Relaxed structures from a DFT study of B in place of Al at the 180° domain wall on (21-30) in wurtzite AlN

They can include metastable forms and reference structures, such as a clean host or a free molecule. Learned potentials proposed many of the starting structures, and made any amorphous part.

The defect with the wall at one place (Al107BN108), relaxed in r2SCAN+rVV10:
216
Lattice="9.8285 0 0 0 8.3758 0 -0.0001 2.9919 28.0527" pbc="T T T"
N 2.591 0.243 0.379
N 7.506 0.243 0.378
Al 4.517 0.257 0.385
Al 9.431 0.256 0.385
N 0.133 2.029 0.729
Al 2.059 2.014 0.73
N 5.048 2.029 0.727
Al 6.974 2.014 0.729
N 2.587 5.634 1.423
Al 4.517 5.639 1.431
N 7.502 5.634 1.422
Al 9.431 5.639 1.433
Al 2.041 7.419 1.742
Al 6.956 7.419 1.741
N 0.145 7.427 1.753
N 5.06 7.426 1.751
N 2.6 2.64 2.443
Al 4.499 2.639 2.438
N 7.514 2.639 2.442
Al 9.413 2.639 2.44
N 0.143 4.431 2.795
Al 2.042 4.434 2.786
N 5.057 4.431 2.791
Al 6.957 4.434 2.784
N 2.596 8.023 3.478
Al 4.498 8.025 3.482
N 7.51 8.023 3.477
Al 9.413 8.026 3.485
N 0.139 1.445 3.831
Al 2.042 1.442 3.829
N 5.053 1.444 3.826
Al 6.957 1.441 3.827
N 2.594 5.028 4.521
Al 4.498 5.029 4.521
N 7.51 5.028 4.52
Al 9.413 5.029 4.529
N 0.138 6.827 4.867
Al 2.042 6.826 4.862
N 5.052 6.826 4.862
Al 6.957 6.825 4.861
N 2.594 2.04 5.559
Al 4.498 2.04 5.556
N 7.509 2.039 5.557
Al 9.413 2.041 5.563
N 0.136 3.836 5.92
Al 2.04 3.835 5.909
N 5.051 3.835 5.905
Al 6.957 3.835 5.905
N 2.593 7.423 6.593
Al 4.498 7.423 6.592
N 7.508 7.422 6.591
Al 9.412 7.424 6.598
Al 2.039 0.843 6.943
N 5.051 0.842 6.938
Al 6.954 0.841 6.939
N 0.136 0.845 6.95
N 2.588 4.431 7.643
Al 4.495 4.431 7.635
N 7.509 4.43 7.637
Al 9.414 4.432 7.659
N 0.136 6.235 7.988
Al 2.037 6.231 7.977
N 5.05 6.228 7.975
Al 6.954 6.227 7.973
N 2.592 1.438 8.672
Al 4.496 1.44 8.665
N 7.505 1.436 8.668
Al 9.407 1.443 8.682
Al 2.033 3.229 9.026
N 5.047 3.234 9.015
Al 6.952 3.23 9.014
N 0.131 3.23 9.059
N 2.595 6.834 9.705
Al 4.496 6.824 9.707
N 7.511 6.827 9.703
Al 9.409 6.834 9.723
N 5.051 8.616 10.047
N 0.136 8.64 10.081
Al 2.032 8.627 10.063
Al 6.953 8.617 10.057
Al 4.481 3.831 10.748
N 7.513 3.822 10.742
N 2.583 3.823 10.761
Al 9.405 3.835 10.815
N 0.127 5.618 11.061
Al 2.053 5.617 11.052
N 5.04 5.614 11.059
Al 6.968 5.608 11.051
N 2.569 9.246 11.775
Al 4.498 9.245 11.751
N 7.505 9.224 11.764
Al 9.43 9.263 11.814
Al 2.002 2.637 12.143
N 5.03 2.63 12.096
Al 6.963 2.615 12.097
N 0.098 2.688 12.294
Al 0.238 6.175 12.867
N 2.155 6.222 12.856
Al 5.144 6.219 12.866
N 7.083 6.196 12.864
Al 2.691 7.987 13.205
N 4.619 7.998 13.193
Al 7.603 7.971 13.202
N 9.525 7.957 13.205
B 0.35 3.245 13.917
Al 5.144 3.243 13.897
N 7.029 3.236 13.88
N 1.979 3.26 13.945
N 9.596 4.812 14.175
Al 2.663 5.019 14.218
N 4.561 5.01 14.211
Al 7.676 4.955 14.184
N 2.15 8.623 14.904
Al 5.17 8.635 14.893
N 7.079 8.645 14.898
Al 0.263 8.656 14.859
N 9.603 2.172 15.079
Al 2.664 2.046 15.248
N 4.565 2.042 15.233
Al 7.677 2.073 15.182
Al 0.259 5.595 15.912
N 2.152 5.635 15.946
Al 5.176 5.625 15.921
N 7.091 5.621 15.902
N 9.533 7.427 16.238
Al 2.713 7.423 16.279
N 4.621 7.422 16.27
Al 7.63 7.423 16.261
N 7.089 2.633 16.933
Al 0.261 2.669 16.916
N 2.155 2.645 16.978
Al 5.175 2.635 16.951
Al 2.719 4.436 17.316
N 4.625 4.432 17.307
Al 7.626 4.432 17.301
N 9.527 4.441 17.311
Al 0.257 8.02 17.979
N 2.16 8.025 18.002
Al 5.174 8.02 17.997
N 7.077 8.018 17.992
Al 2.713 9.82 18.346
N 4.621 9.818 18.339
Al 7.63 9.817 18.324
N 9.533 9.824 18.299
Al 0.258 5.034 19.034
N 2.162 5.033 19.041
Al 5.172 5.031 19.037
N 7.074 5.03 19.032
Al 2.714 6.828 19.384
N 4.618 6.827 19.382
Al 7.629 6.826 19.378
N 9.533 6.831 19.374
Al 0.254 10.416 20.051
N 2.158 10.415 20.072
Al 5.173 10.415 20.069
N 7.078 10.413 20.061
Al 2.713 3.834 20.421
N 4.617 3.833 20.419
Al 7.628 3.834 20.414
N 9.531 3.835 20.414
Al 0.255 7.426 21.106
N 2.159 7.424 21.112
Al 5.17 7.424 21.111
N 7.074 7.423 21.108
N 9.531 9.223 21.445
Al 2.712 9.22 21.457
N 4.617 9.221 21.456
Al 7.627 9.22 21.45
Al 0.254 4.431 22.146
N 2.158 4.432 22.149
Al 5.169 4.431 22.149
N 7.073 4.431 22.145
Al 2.711 6.227 22.496
N 4.615 6.228 22.495
Al 7.626 6.227 22.493
N 9.53 6.228 22.491
Al 0.252 9.818 23.183
N 2.157 9.817 23.187
Al 5.168 9.817 23.188
N 7.073 9.816 23.183
Al 2.711 3.237 23.531
N 4.614 3.238 23.534
Al 7.626 3.237 23.529
N 9.528 3.238 23.532
Al 0.253 6.826 24.222
N 2.156 6.822 24.225
Al 5.167 6.825 24.224
N 7.071 6.822 24.223
Al 2.711 8.617 24.568
N 4.614 8.62 24.573
Al 7.625 8.617 24.566
N 9.528 8.621 24.57
Al 0.253 3.832 25.267
N 2.152 3.836 25.261
Al 5.167 3.833 25.268
N 7.067 3.836 25.26
Al 2.711 5.627 25.614
N 4.61 5.627 25.609
Al 7.625 5.627 25.613
N 9.524 5.627 25.608
Al 0.254 9.224 26.308
N 2.15 9.216 26.3
Al 5.168 9.224 26.309
N 7.064 9.216 26.298
Al 2.693 11.003 26.621
N 4.622 11.008 26.63
Al 7.607 11.004 26.62
N 9.536 11.008 26.629
N 2.162 6.238 27.324
N 7.076 6.238 27.323
Al 0.236 6.253 27.322
Al 5.151 6.253 27.322
Al 2.692 8.01 27.666
N 4.618 8.024 27.673
Al 7.608 8.011 27.666
N 9.533 8.024 27.673

The defect with the wall at one place (Al107BN108), relaxed in r2SCAN+rVV10:
216
Lattice="9.8285 0 0 0 8.3758 0 -0.0001 2.9919 28.0527" pbc="T T T"
N 2.591 0.243 0.379
N 7.506 0.242 0.378
Al 4.517 0.256 0.385
Al 9.431 0.256 0.385
N 0.133 2.029 0.729
Al 2.059 2.014 0.73
N 5.048 2.029 0.727
Al 6.974 2.014 0.73
N 2.588 5.634 1.422
Al 4.517 5.638 1.431
N 7.502 5.634 1.422
Al 9.432 5.638 1.432
Al 2.042 7.419 1.742
Al 6.956 7.418 1.742
N 0.146 7.426 1.753
N 5.06 7.426 1.751
N 2.6 2.639 2.443
Al 4.499 2.639 2.438
N 7.515 2.639 2.442
Al 9.414 2.639 2.44
N 0.143 4.431 2.795
Al 2.043 4.434 2.785
N 5.058 4.431 2.791
Al 6.958 4.434 2.784
N 2.597 8.022 3.478
Al 4.5 8.025 3.482
N 7.511 8.022 3.478
Al 9.414 8.025 3.485
N 0.14 1.445 3.831
Al 2.043 1.441 3.829
N 5.054 1.444 3.827
Al 6.958 1.441 3.828
N 2.596 5.028 4.521
Al 4.499 5.029 4.522
N 7.512 5.028 4.52
Al 9.414 5.029 4.528
N 0.139 6.827 4.867
Al 2.044 6.826 4.863
N 5.054 6.825 4.863
Al 6.959 6.825 4.863
N 2.596 2.039 5.558
Al 4.5 2.039 5.557
N 7.511 2.038 5.558
Al 9.414 2.04 5.563
N 0.138 3.835 5.918
Al 2.042 3.834 5.908
N 5.053 3.834 5.905
Al 6.958 3.834 5.905
N 2.596 7.423 6.593
Al 4.5 7.423 6.593
N 7.51 7.422 6.595
Al 9.413 7.425 6.598
Al 2.042 0.843 6.943
N 5.052 0.842 6.94
Al 6.956 0.842 6.941
N 0.137 0.845 6.95
N 2.591 4.43 7.641
Al 4.497 4.43 7.634
N 7.512 4.43 7.636
Al 9.415 4.431 7.656
N 0.137 6.234 7.986
Al 2.041 6.23 7.979
N 5.053 6.225 7.976
Al 6.958 6.225 7.98
N 2.595 1.44 8.672
Al 4.499 1.439 8.67
N 7.507 1.438 8.671
Al 9.411 1.443 8.685
Al 2.036 3.232 9.025
N 5.05 3.235 9.015
Al 6.955 3.235 9.016
N 0.135 3.231 9.056
N 2.597 6.829 9.705
Al 4.502 6.823 9.704
N 7.509 6.82 9.711
Al 9.412 6.837 9.716
N 0.135 8.642 10.083
Al 2.037 8.625 10.055
N 5.051 8.616 10.052
Al 6.955 8.614 10.051
Al 4.488 3.823 10.748
N 7.514 3.827 10.745
N 2.585 3.826 10.76
Al 9.411 3.827 10.809
N 0.149 5.62 11.069
Al 2.038 5.623 11.076
N 5.057 5.618 11.086
Al 6.96 5.616 11.099
N 2.588 9.233 11.786
Al 4.488 9.219 11.782
N 7.517 9.209 11.777
Al 9.408 9.244 11.84
Al 2.002 2.638 12.136
N 5.03 2.619 12.093
Al 6.965 2.616 12.092
N 0.095 2.683 12.288
N 2.571 6.238 12.783
Al 4.493 6.239 12.79
N 7.548 6.21 12.809
Al 9.474 6.189 12.788
N 0.134 7.983 13.138
Al 2.053 8.006 13.126
N 5.056 8.002 13.13
Al 6.988 7.985 13.129
Al 5.142 3.245 13.89
N 7.025 3.229 13.877
B 0.349 3.254 13.912
N 1.974 3.252 13.939
N 9.612 4.796 14.18
Al 7.665 4.931 14.217
Al 2.632 5.002 14.237
N 4.559 4.992 14.229
N 2.16 8.632 14.922
Al 5.153 8.643 14.925
Al 0.239 8.672 14.898
N 7.096 8.651 14.915
N 9.595 2.175 15.084
Al 2.666 2.042 15.245
N 4.564 2.045 15.233
Al 7.676 2.066 15.183
Al 0.256 5.593 15.9
N 2.143 5.64 15.945
Al 5.172 5.623 15.91
N 7.083 5.621 15.903
N 9.526 7.42 16.237
Al 2.711 7.427 16.271
N 4.616 7.417 16.271
Al 7.628 7.423 16.254
N 7.085 2.636 16.933
Al 0.259 2.674 16.917
N 2.153 2.65 16.976
Al 5.172 2.64 16.952
Al 2.717 4.438 17.316
N 4.622 4.435 17.308
Al 7.623 4.433 17.305
N 9.523 4.445 17.31
Al 0.255 8.018 17.98
N 2.157 8.024 18
Al 5.172 8.019 17.999
N 7.074 8.016 17.991
Al 2.71 9.82 18.343
N 4.618 9.818 18.337
Al 7.626 9.817 18.322
N 9.531 9.823 18.297
Al 0.256 5.035 19.033
N 2.159 5.034 19.041
Al 5.169 5.032 19.037
N 7.071 5.031 19.033
Al 2.711 6.829 19.383
N 4.615 6.827 19.383
Al 7.626 6.827 19.378
N 9.53 6.832 19.374
Al 0.252 10.416 20.05
N 2.155 10.415 20.07
Al 5.171 10.415 20.068
N 7.076 10.413 20.059
Al 2.711 3.834 20.42
N 4.615 3.833 20.419
Al 7.626 3.834 20.414
N 9.529 3.835 20.412
Al 0.253 7.426 21.106
N 2.157 7.425 21.112
Al 5.168 7.425 21.111
N 7.072 7.423 21.108
Al 7.625 9.22 21.449
N 9.529 9.223 21.445
Al 2.709 9.221 21.455
N 4.615 9.221 21.455
Al 0.252 4.431 22.145
N 2.156 4.432 22.148
Al 5.167 4.431 22.148
N 7.071 4.431 22.144
Al 2.709 6.227 22.495
N 4.614 6.228 22.495
Al 7.624 6.227 22.492
N 9.528 6.228 22.491
Al 0.251 9.818 23.182
N 2.155 9.817 23.186
Al 5.166 9.817 23.187
N 7.071 9.816 23.183
Al 2.71 3.237 23.531
N 4.613 3.238 23.533
Al 7.624 3.237 23.528
N 9.527 3.238 23.531
Al 0.252 6.826 24.222
N 2.155 6.822 24.225
Al 5.166 6.825 24.224
N 7.07 6.822 24.223
Al 2.71 8.617 24.567
N 4.613 8.62 24.572
Al 7.624 8.617 24.566
N 9.527 8.621 24.569
Al 0.252 3.832 25.266
N 2.151 3.836 25.261
Al 5.166 3.832 25.268
N 7.066 3.836 25.259
Al 2.71 5.627 25.613
N 4.609 5.627 25.609
Al 7.624 5.627 25.612
N 9.523 5.627 25.608
Al 0.253 9.224 26.307
N 2.149 9.216 26.299
Al 5.168 9.224 26.309
N 7.064 9.216 26.298
Al 2.692 11.003 26.621
N 4.622 11.008 26.63
Al 7.607 11.003 26.62
N 9.536 11.008 26.629
N 2.161 6.238 27.324
N 7.076 6.238 27.323
Al 0.236 6.253 27.322
Al 5.15 6.253 27.322
Al 2.692 8.01 27.666
N 4.618 8.024 27.673
Al 7.607 8.01 27.666
N 9.533 8.024 27.673

The defect with the wall at one place (Al107BN108), relaxed in r2SCAN+rVV10:
216
Lattice="9.8285 0 0 0 8.3758 0 -0.0001 2.9919 28.0527" pbc="T T T"
N 2.594 0.243 0.38
N 7.509 0.243 0.38
Al 4.519 0.256 0.387
Al 9.434 0.256 0.387
N 0.136 2.029 0.73
Al 2.062 2.014 0.732
N 5.051 2.029 0.729
Al 6.976 2.014 0.731
N 2.59 5.634 1.424
Al 4.52 5.639 1.433
N 7.505 5.634 1.423
Al 9.435 5.638 1.434
Al 2.045 7.419 1.744
Al 6.959 7.419 1.743
N 0.149 7.426 1.754
N 5.063 7.426 1.753
N 2.604 2.639 2.444
Al 4.502 2.639 2.44
N 7.518 2.639 2.443
Al 9.417 2.639 2.442
N 0.147 4.431 2.796
Al 2.046 4.433 2.787
N 5.061 4.43 2.793
Al 6.961 4.434 2.786
N 2.6 8.022 3.48
Al 4.503 8.025 3.484
N 7.515 8.022 3.479
Al 9.417 8.025 3.486
N 0.143 1.444 3.832
Al 2.047 1.441 3.83
N 5.058 1.444 3.828
Al 6.961 1.441 3.829
N 2.599 5.027 4.523
Al 4.503 5.028 4.524
N 7.515 5.028 4.52
Al 9.418 5.029 4.529
N 0.143 6.826 4.869
Al 2.047 6.825 4.865
N 5.057 6.825 4.865
Al 6.962 6.825 4.863
N 2.599 2.038 5.56
Al 4.503 2.038 5.559
N 7.514 2.039 5.558
Al 9.418 2.039 5.564
N 0.142 3.835 5.919
Al 2.046 3.833 5.911
N 5.057 3.834 5.908
Al 6.962 3.834 5.905
N 2.599 7.421 6.597
Al 4.503 7.422 6.595
N 7.514 7.422 6.593
Al 9.418 7.424 6.6
Al 2.045 0.841 6.944
N 5.057 0.841 6.941
Al 6.961 0.842 6.94
N 0.142 0.844 6.951
N 2.595 4.428 7.645
Al 4.501 4.43 7.639
N 7.516 4.431 7.635
Al 9.42 4.431 7.656
N 0.142 6.233 7.989
Al 2.045 6.227 7.984
N 5.056 6.226 7.98
Al 6.961 6.227 7.977
N 2.6 1.436 8.672
Al 4.503 1.437 8.671
N 7.512 1.44 8.668
Al 9.416 1.442 8.685
Al 2.044 3.227 9.032
N 5.054 3.232 9.021
Al 6.96 3.235 9.015
N 0.142 3.23 9.056
N 2.598 6.825 9.714
Al 4.502 6.823 9.71
N 7.514 6.828 9.705
Al 9.42 6.835 9.722
Al 6.96 8.621 10.049
N 0.142 8.643 10.084
Al 2.044 8.625 10.06
N 5.055 8.62 10.056
N 7.519 3.836 10.733
N 2.587 3.806 10.769
Al 4.502 3.817 10.755
Al 9.414 3.834 10.797
N 0.15 5.622 11.082
Al 2.048 5.612 11.085
N 5.05 5.617 11.085
Al 6.954 5.623 11.075
N 2.591 9.229 11.789
Al 4.503 9.22 11.789
N 7.525 9.217 11.773
Al 9.414 9.226 11.839
N 5.107 2.627 12.132
Al 7.008 2.638 12.117
Al 1.996 2.636 12.187
N 0.073 2.691 12.324
N 2.598 6.191 12.824
Al 4.505 6.207 12.826
N 7.53 6.228 12.793
Al 9.415 6.168 12.812
N 0.141 7.961 13.138
Al 2.068 7.984 13.127
N 5.048 7.998 13.132
Al 6.98 8.005 13.115
N 2.647 3.237 13.828
Al 4.531 3.257 13.82
N 7.698 3.281 13.778
B 9.322 3.271 13.802
N 0.06 4.804 14.127
Al 2.006 4.943 14.147
N 5.118 5.003 14.159
Al 7.044 5.016 14.155
N 2.166 8.626 14.917
Al 5.166 8.633 14.928
N 7.095 8.646 14.909
Al 0.242 8.68 14.89
N 9.571 2.147 15.111
Al 7.668 2.045 15.227
Al 2.708 2.011 15.263
N 4.639 2.02 15.267
Al 0.19 5.604 15.929
N 2.12 5.626 15.924
Al 5.184 5.634 15.955
N 7.111 5.648 15.957
N 9.529 7.438 16.245
Al 2.703 7.404 16.256
N 4.608 7.411 16.274
Al 7.638 7.438 16.266
N 7.085 2.649 16.946
Al 0.26 2.669 16.902
N 2.156 2.644 16.961
Al 5.184 2.641 16.96
Al 2.706 4.439 17.292
N 4.612 4.434 17.307
Al 7.631 4.438 17.316
N 9.522 4.435 17.32
Al 0.262 8.025 17.985
N 2.162 8.02 17.993
Al 5.168 8.024 18.003
N 7.072 8.029 17.997
Al 2.711 9.818 18.34
N 4.618 9.821 18.344
Al 7.632 9.823 18.333
N 9.535 9.828 18.3
Al 0.26 5.035 19.038
N 2.161 5.032 19.032
Al 5.166 5.032 19.041
N 7.068 5.034 19.041
Al 2.711 6.828 19.38
N 4.615 6.828 19.384
Al 7.625 6.831 19.379
N 9.53 6.833 19.374
Al 0.254 10.419 20.052
N 2.157 10.415 20.068
Al 5.171 10.416 20.073
N 7.077 10.418 20.066
Al 2.711 3.835 20.416
N 4.615 3.835 20.421
Al 7.627 3.838 20.42
N 9.53 3.837 20.416
Al 0.254 7.427 21.107
N 2.158 7.425 21.11
Al 5.169 7.426 21.113
N 7.073 7.426 21.111
N 9.53 9.225 21.446
Al 2.71 9.221 21.455
N 4.615 9.222 21.458
Al 7.627 9.222 21.453
Al 0.254 4.433 22.148
N 2.158 4.432 22.147
N 7.072 4.433 22.149
Al 5.168 4.433 22.151
Al 2.71 6.228 22.495
N 4.614 6.229 22.496
Al 7.625 6.229 22.495
N 9.529 6.23 22.492
Al 0.252 9.819 23.183
N 2.157 9.817 23.186
Al 5.167 9.818 23.19
N 7.073 9.818 23.186
Al 2.711 3.238 23.531
N 4.614 3.239 23.535
Al 7.626 3.238 23.532
N 9.529 3.239 23.533
Al 0.253 6.827 24.223
N 2.157 6.823 24.225
Al 5.168 6.827 24.226
N 7.071 6.824 24.225
Al 2.711 8.618 24.568
N 4.614 8.621 24.574
Al 7.626 8.619 24.568
N 9.529 8.622 24.571
Al 0.254 3.833 25.268
N 2.153 3.836 25.262
Al 5.168 3.833 25.27
N 7.068 3.837 25.262
Al 2.712 5.628 25.614
N 4.611 5.628 25.611
Al 7.626 5.628 25.614
N 9.525 5.628 25.609
Al 0.255 9.224 26.309
N 2.151 9.216 26.3
Al 5.17 9.224 26.311
N 7.066 9.217 26.3
Al 2.694 11.004 26.622
N 4.623 11.009 26.631
Al 7.609 11.004 26.622
N 9.538 11.009 26.631
N 2.164 6.238 27.325
N 7.078 6.239 27.325
Al 0.238 6.253 27.323
Al 5.153 6.253 27.323
Al 2.695 8.011 27.668
N 4.62 8.024 27.674
Al 7.61 8.011 27.667
N 9.535 8.024 27.674

The defect with the wall at one place (Al107BN108), relaxed in r2SCAN+rVV10:
216
Lattice="9.8285 0 0 0 8.3758 0 -0.0001 2.9919 28.0527" pbc="T T T"
N 2.593 0.243 0.379
N 7.508 0.243 0.38
Al 4.519 0.256 0.386
Al 9.433 0.256 0.387
N 0.136 2.029 0.73
Al 2.062 2.014 0.731
N 5.05 2.028 0.729
Al 6.976 2.014 0.731
N 2.591 5.634 1.424
Al 4.52 5.639 1.432
N 7.506 5.635 1.424
Al 9.435 5.639 1.434
Al 2.045 7.419 1.744
Al 6.96 7.419 1.744
N 0.15 7.426 1.754
N 5.064 7.426 1.752
N 2.605 2.64 2.444
Al 4.504 2.639 2.439
N 7.519 2.64 2.444
Al 9.418 2.639 2.441
N 0.148 4.431 2.796
Al 2.048 4.434 2.787
N 5.063 4.431 2.792
Al 6.963 4.434 2.786
N 2.602 8.023 3.479
Al 4.505 8.025 3.483
N 7.517 8.023 3.479
Al 9.42 8.025 3.486
N 0.146 1.445 3.831
Al 2.049 1.441 3.829
N 5.06 1.444 3.828
Al 6.964 1.441 3.829
N 2.603 5.028 4.522
Al 4.506 5.029 4.523
N 7.518 5.028 4.521
Al 9.421 5.029 4.529
N 0.147 6.827 4.867
Al 2.051 6.826 4.864
N 5.061 6.826 4.864
Al 6.966 6.826 4.863
N 2.604 2.039 5.559
Al 4.508 2.039 5.558
N 7.519 2.039 5.558
Al 9.422 2.04 5.563
N 0.147 3.835 5.918
Al 2.051 3.834 5.909
N 5.062 3.835 5.907
Al 6.967 3.835 5.907
N 2.604 7.423 6.595
Al 4.509 7.423 6.594
N 7.519 7.423 6.593
Al 9.423 7.424 6.599
Al 2.051 0.843 6.943
N 5.063 0.843 6.94
Al 6.966 0.843 6.941
N 0.147 0.845 6.95
N 2.602 4.43 7.641
Al 4.508 4.431 7.637
N 7.522 4.431 7.637
Al 9.426 4.431 7.655
N 0.148 6.233 7.987
Al 2.051 6.229 7.981
N 5.063 6.227 7.977
Al 6.967 6.227 7.978
N 2.607 1.439 8.67
Al 4.51 1.44 8.669
N 7.52 1.44 8.671
Al 9.423 1.443 8.683
Al 2.052 3.231 9.028
N 5.063 3.234 9.02
Al 6.968 3.235 9.02
N 0.149 3.232 9.054
N 2.606 6.827 9.709
Al 4.509 6.825 9.706
N 7.522 6.827 9.705
Al 9.426 6.834 9.718
N 0.15 8.639 10.079
Al 2.053 8.625 10.058
N 5.063 8.62 10.053
Al 6.968 8.62 10.054
N 7.528 3.836 10.744
N 2.6 3.816 10.762
Al 4.517 3.821 10.755
Al 9.424 3.834 10.798
N 0.159 5.626 11.082
Al 2.057 5.622 11.083
N 5.06 5.624 11.082
Al 6.963 5.627 11.08
N 2.598 9.228 11.785
Al 4.514 9.226 11.779
N 7.529 9.208 11.78
Al 9.424 9.225 11.825
N 5.114 2.632 12.13
Al 7.027 2.634 12.131
Al 2.013 2.641 12.16
N 0.088 2.686 12.306
N 2.605 6.206 12.821
Al 4.516 6.205 12.821
N 7.534 6.226 12.8
Al 9.422 6.164 12.812
N 5.06 8.007 13.149
N 0.16 7.969 13.157
Al 2.054 8.004 13.158
Al 6.961 8.01 13.153
N 2.659 3.231 13.834
Al 4.531 3.236 13.843
N 7.735 3.234 13.838
B 9.357 3.234 13.845
N 0.072 4.808 14.125
Al 2.02 4.961 14.136
N 5.122 4.997 14.15
Al 7.061 5.001 14.158
N 7.521 8.636 14.847
Al 9.433 8.685 14.814
N 2.584 8.657 14.855
Al 4.523 8.66 14.851
N 0.073 2.175 15.04
Al 2.018 2.057 15.145
N 5.118 2.042 15.178
Al 7.054 2.043 15.185
Al 0.197 5.602 15.926
N 2.122 5.622 15.918
Al 5.178 5.637 15.944
N 7.103 5.637 15.96
Al 2.677 7.39 16.282
N 4.609 7.4 16.285
Al 7.626 7.41 16.296
N 9.55 7.419 16.264
Al 0.193 2.675 16.942
N 2.122 2.64 16.956
Al 5.174 2.649 16.982
N 7.099 2.655 16.996
Al 2.695 4.423 17.282
N 4.599 4.431 17.3
Al 7.625 4.438 17.325
N 9.51 4.446 17.325
Al 0.255 8.02 17.986
N 2.15 8.021 17.997
Al 5.16 8.023 17.991
N 7.062 8.028 18.002
Al 2.695 9.822 18.32
N 4.601 9.82 18.334
Al 7.625 9.818 18.346
N 9.521 9.818 18.317
Al 0.254 5.038 19.042
N 2.155 5.03 19.026
Al 5.155 5.034 19.038
N 7.057 5.037 19.046
Al 2.706 6.826 19.381
N 4.608 6.831 19.383
Al 7.617 6.829 19.387
N 9.521 6.832 19.38
Al 0.249 10.417 20.06
N 2.151 10.413 20.062
Al 5.159 10.414 20.071
N 7.064 10.414 20.075
Al 2.703 3.833 20.412
N 4.606 3.834 20.418
Al 7.617 3.836 20.421
N 9.522 3.835 20.417
Al 0.247 7.427 21.11
N 2.151 7.423 21.11
Al 5.161 7.425 21.112
N 7.065 7.426 21.115
Al 2.703 9.22 21.451
N 4.607 9.221 21.456
Al 7.619 9.222 21.459
N 9.524 9.224 21.451
Al 0.247 4.431 22.148
N 2.151 4.431 22.145
Al 5.161 4.432 22.149
N 7.065 4.432 22.151
Al 2.704 6.227 22.494
N 4.608 6.228 22.496
Al 7.619 6.228 22.497
N 9.523 6.229 22.494
Al 0.247 9.818 23.186
N 2.152 9.817 23.185
Al 5.161 9.817 23.189
N 7.066 9.817 23.19
Al 2.706 3.237 23.529
N 4.609 3.238 23.534
Al 7.62 3.237 23.533
N 9.523 3.239 23.534
Al 0.249 6.826 24.224
N 2.152 6.822 24.225
Al 5.163 6.826 24.225
N 7.067 6.823 24.227
Al 2.707 8.618 24.567
N 4.61 8.62 24.574
Al 7.622 8.618 24.57
N 9.525 8.621 24.573
Al 0.25 3.833 25.269
N 2.15 3.836 25.261
Al 5.164 3.833 25.269
N 7.064 3.836 25.263
Al 2.709 5.628 25.614
N 4.607 5.627 25.611
Al 7.623 5.628 25.615
N 9.522 5.628 25.61
Al 0.253 9.224 26.31
N 2.149 9.216 26.3
Al 5.167 9.224 26.31
N 7.063 9.216 26.302
Al 2.692 11.004 26.621
N 4.621 11.008 26.63
Al 7.607 11.004 26.623
N 9.536 11.008 26.631
N 2.162 6.238 27.325
N 7.077 6.239 27.326
Al 0.237 6.253 27.323
Al 5.151 6.253 27.323
Al 2.693 8.011 27.667
N 4.619 8.024 27.674
Al 7.609 8.011 27.668
N 9.534 8.024 27.675
